Relaxed surfaces of Cs2STe2 (Pnma)

Miller indices refer to the conventional cell with roughly a = 16.4 Å, b = 10.9 Å, c = 4.6 Å. A slab's termination, or an adsorbate's site, needn't be the most stable one. Unless it was free, the lattice is the bulk crystal's, which may come from another functional.

A (201) slab (24 Cs, 12 S and 24 Te atoms), relaxed in r2SCAN:
60
Lattice="10.8548 0 0 0 18.7927 0 0 0 27.9681" pbc="T T F"
Te 2.714 17.995 8.201
Te 8.141 14.06 8.61
Te 8.141 1.737 8.917
Te 8.141 11.324 8.952
S 2.714 15.735 8.965
S 2.714 6.495 9.212
Cs 0.438 3.828 9.648
Cs 4.99 3.828 9.648
Cs 5.746 8.302 9.567
Cs 10.536 8.302 9.567
Cs 5.889 17.438 9.928
Cs 10.394 17.438 9.928
Cs 0.499 13.127 10.158
Cs 4.928 13.127 10.158
Te 2.714 0.773 10.51
S 8.141 5.291 10.882
S 8.141 14.901 10.867
Te 2.714 10.018 11.207
Te 8.141 2.903 11.423
Te 2.714 7.229 11.519
Te 2.714 16.038 12.34
Te 8.141 8.911 12.619
Te 8.141 11.711 12.612
S 2.714 13.648 12.792
S 2.714 4.053 12.979
Te 8.141 18.016 13.062
Cs 5.906 5.782 13.642
Cs 10.376 5.782 13.642
Cs 0.457 1.38 13.806
Cs 4.97 1.38 13.806
Cs 5.885 14.993 14.162
Cs 10.397 14.993 14.162
Cs 0.479 10.592 14.326
Cs 4.948 10.592 14.326
Te 2.714 17.15 14.906
S 8.141 12.321 14.989
S 8.141 2.726 15.176
Te 2.714 7.463 15.349
Te 2.714 4.662 15.356
Te 8.141 0.336 15.628
Te 8.141 9.144 16.449
Te 2.714 13.471 16.545
Te 8.141 6.355 16.761
S 2.714 1.473 17.102
S 2.714 11.083 17.087
Te 8.141 15.601 17.458
Cs 5.927 3.247 17.81
Cs 10.355 3.247 17.81
Cs 0.461 17.728 18.04
Cs 4.966 17.728 18.04
Cs 5.865 12.546 18.32
Cs 10.417 12.546 18.32
Cs 0.318 8.072 18.402
Cs 5.109 8.072 18.402
S 8.141 9.879 18.757
S 8.141 0.639 19.003
Te 2.714 5.05 19.016
Te 2.714 14.637 19.051
Te 2.714 2.314 19.358
Te 8.141 17.171 19.767

A (011) slab (24 Cs, 12 S and 24 Te atoms), relaxed in r2SCAN:
60
Lattice="11.8556 0 0 0 16.1941 0 0 0 28.4359" pbc="T T F"
Te 9.474 10.533 8.197
Te 3.547 13.759 8.197
Cs 6.104 2.324 8.485
Cs 0.176 5.773 8.485
Cs 5.843 10.353 8.855
Cs 11.771 13.938 8.855
Te 3.112 0.027 9.385
Te 9.04 8.07 9.385
S 2.941 12.077 9.798
S 8.869 12.214 9.798
Te 8.801 0.033 10.012
S 3.037 4.029 10.02
S 8.965 4.068 10.02
Te 2.873 8.064 10.012
Cs 0.148 2.152 10.932
Cs 6.076 5.945 10.932
Cs 11.775 10.263 11.184
Cs 5.847 14.028 11.184
Te 8.27 2.29 11.527
Te 2.342 5.807 11.527
Te 7.719 10.282 12.489
Te 1.791 14.009 12.489
Cs 4.183 2.176 12.784
Cs 10.111 5.921 12.784
Cs 3.977 10.287 13.088
Cs 9.904 14.004 13.088
S 7.056 12.128 13.91
S 1.128 12.163 13.91
Te 1.132 0.051 14.028
Te 7.06 8.046 14.028
Te 0.961 8.148 14.408
Te 6.889 16.143 14.408
S 6.893 4.031 14.526
S 0.965 4.066 14.526
Cs 9.973 2.19 15.348
Cs 4.045 5.907 15.348
Cs 9.766 10.273 15.652
Cs 3.838 14.018 15.652
Te 6.23 2.185 15.947
Te 0.303 5.912 15.947
Te 5.679 10.387 16.909
Te 11.607 13.904 16.909
Cs 2.174 2.166 17.252
Cs 8.102 5.931 17.252
Cs 1.945 10.249 17.504
Cs 7.873 14.042 17.504
Te 5.148 8.13 18.424
S 10.912 12.126 18.416
S 4.984 12.165 18.416
Te 11.076 16.161 18.424
S 11.008 3.98 18.638
S 5.08 4.117 18.638
Te 10.837 8.124 19.051
Te 4.91 16.167 19.051
Cs 8.106 2.256 19.581
Cs 2.178 5.841 19.581
Cs 7.845 10.421 19.951
Cs 1.917 13.87 19.951
Te 4.475 2.435 20.239
Te 10.402 5.662 20.239

A (101) slab (24 Cs, 12 S and 24 Te atoms), relaxed in r2SCAN:
60
Lattice="10.8548 0 0 0 16.8813 0 0 0 29.757" pbc="T T F"
S 2.714 5.472 8.34
Cs 5.669 7.336 8.296
Cs 10.613 7.336 8.296
Te 2.714 15.367 9.224
Te 8.141 0.958 9.356
Te 2.714 9.339 9.383
Cs 0.46 3.099 9.59
Cs 4.967 3.099 9.59
S 8.141 4.901 10.329
Te 2.714 6.758 10.417
Te 8.141 11.555 10.371
S 2.714 13.27 10.354
Te 8.141 8.828 10.916
Cs 5.877 15.039 11.033
Cs 10.406 15.039 11.033
Te 2.714 0.417 11.243
Te 8.141 2.724 11.487
Cs 0.512 10.858 12.128
Cs 4.915 10.858 12.128
S 8.141 12.721 12.473
S 2.714 4.113 12.757
Cs 5.933 6.031 12.917
Cs 10.349 6.031 12.917
Te 2.714 14.254 13.616
Te 2.714 8.06 13.948
Te 8.141 16.51 13.868
Cs 0.464 1.813 14.212
Cs 4.964 1.813 14.212
S 2.714 12.033 14.614
Te 2.714 5.405 14.809
Te 8.141 10.13 14.948
S 8.141 3.502 15.143
Cs 5.891 13.722 15.545
Cs 10.391 13.722 15.545
Te 8.141 7.475 15.809
Te 2.714 15.906 15.889
Te 8.141 1.281 16.141
Cs 0.506 9.504 16.84
Cs 4.922 9.504 16.84
S 8.141 11.422 17
S 2.714 2.813 17.284
Cs 5.94 4.677 17.629
Cs 10.342 4.677 17.629
Te 2.714 12.811 18.27
Te 8.141 15.118 18.514
Cs 0.449 0.496 18.724
Cs 4.978 0.496 18.724
Te 2.714 6.706 18.841
Te 8.141 8.777 19.34
S 8.141 2.265 19.403
Te 2.714 3.98 19.386
S 2.714 10.634 19.428
Cs 5.888 12.436 20.167
Cs 10.395 12.436 20.167
Te 8.141 6.196 20.374
Te 2.714 14.577 20.401
Te 8.141 0.168 20.533
S 8.141 10.063 21.417
Cs 0.242 8.199 21.461
Cs 5.186 8.199 21.461

A (001) slab (24 Cs, 12 S and 24 Te atoms), relaxed in r2SCAN:
60
Lattice="10.8548 0 0 0 16.1941 0 0 0 31.0498" pbc="T T F"
Cs 0.225 2.154 8.099
Cs 5.202 2.154 8.099
Te 8.141 16.075 8.622
S 8.141 3.878 8.733
Te 2.714 13.8 9.03
Te 2.714 0.137 10.204
Te 8.141 2.058 10.366
Cs 5.913 5.85 10.565
Cs 10.369 5.85 10.565
S 2.714 3.87 10.732
S 2.714 12.254 10.847
Te 2.714 7.915 10.869
Cs 5.822 14.061 10.995
Cs 10.46 14.061 10.995
Te 8.141 10.586 11.381
Te 2.714 5.643 12.422
Te 8.141 8.2 12.783
Cs 0.515 2.158 12.968
Cs 4.912 2.158 12.968
S 8.141 12.327 13.032
Cs 0.581 10.307 13.101
Cs 4.847 10.307 13.101
S 8.141 4.103 13.277
Te 8.141 16.183 13.46
Te 2.714 14.148 13.629
Te 8.141 2.341 14.956
S 2.714 12.233 15.107
Cs 5.839 5.904 15.292
Cs 10.444 5.904 15.292
Te 2.714 0.096 15.438
Te 2.714 8.193 15.612
Cs 5.839 14.002 15.758
Cs 10.444 14.002 15.758
S 2.714 4.136 15.943
Te 8.141 10.438 16.094
Te 2.714 6.051 17.421
Te 8.141 8.086 17.59
S 8.141 12.2 17.773
Cs 0.581 2.21 17.949
Cs 4.847 2.21 17.949
S 8.141 4.23 18.018
Cs 0.515 10.255 18.082
Cs 4.912 10.255 18.082
Te 8.141 0.103 18.266
Te 2.714 13.74 18.628
Te 8.141 2.489 19.669
Cs 5.822 5.964 20.054
Cs 10.46 5.964 20.054
S 2.714 4.157 20.203
Te 2.714 16.012 20.18
S 2.714 11.967 20.318
Cs 5.913 13.947 20.484
Cs 10.369 13.947 20.484
Te 8.141 10.155 20.684
Te 2.714 8.234 20.845
Te 2.714 5.703 22.02
S 8.141 11.975 22.317
Te 8.141 7.978 22.427
Cs 0.225 10.251 22.951
Cs 5.202 10.251 22.951
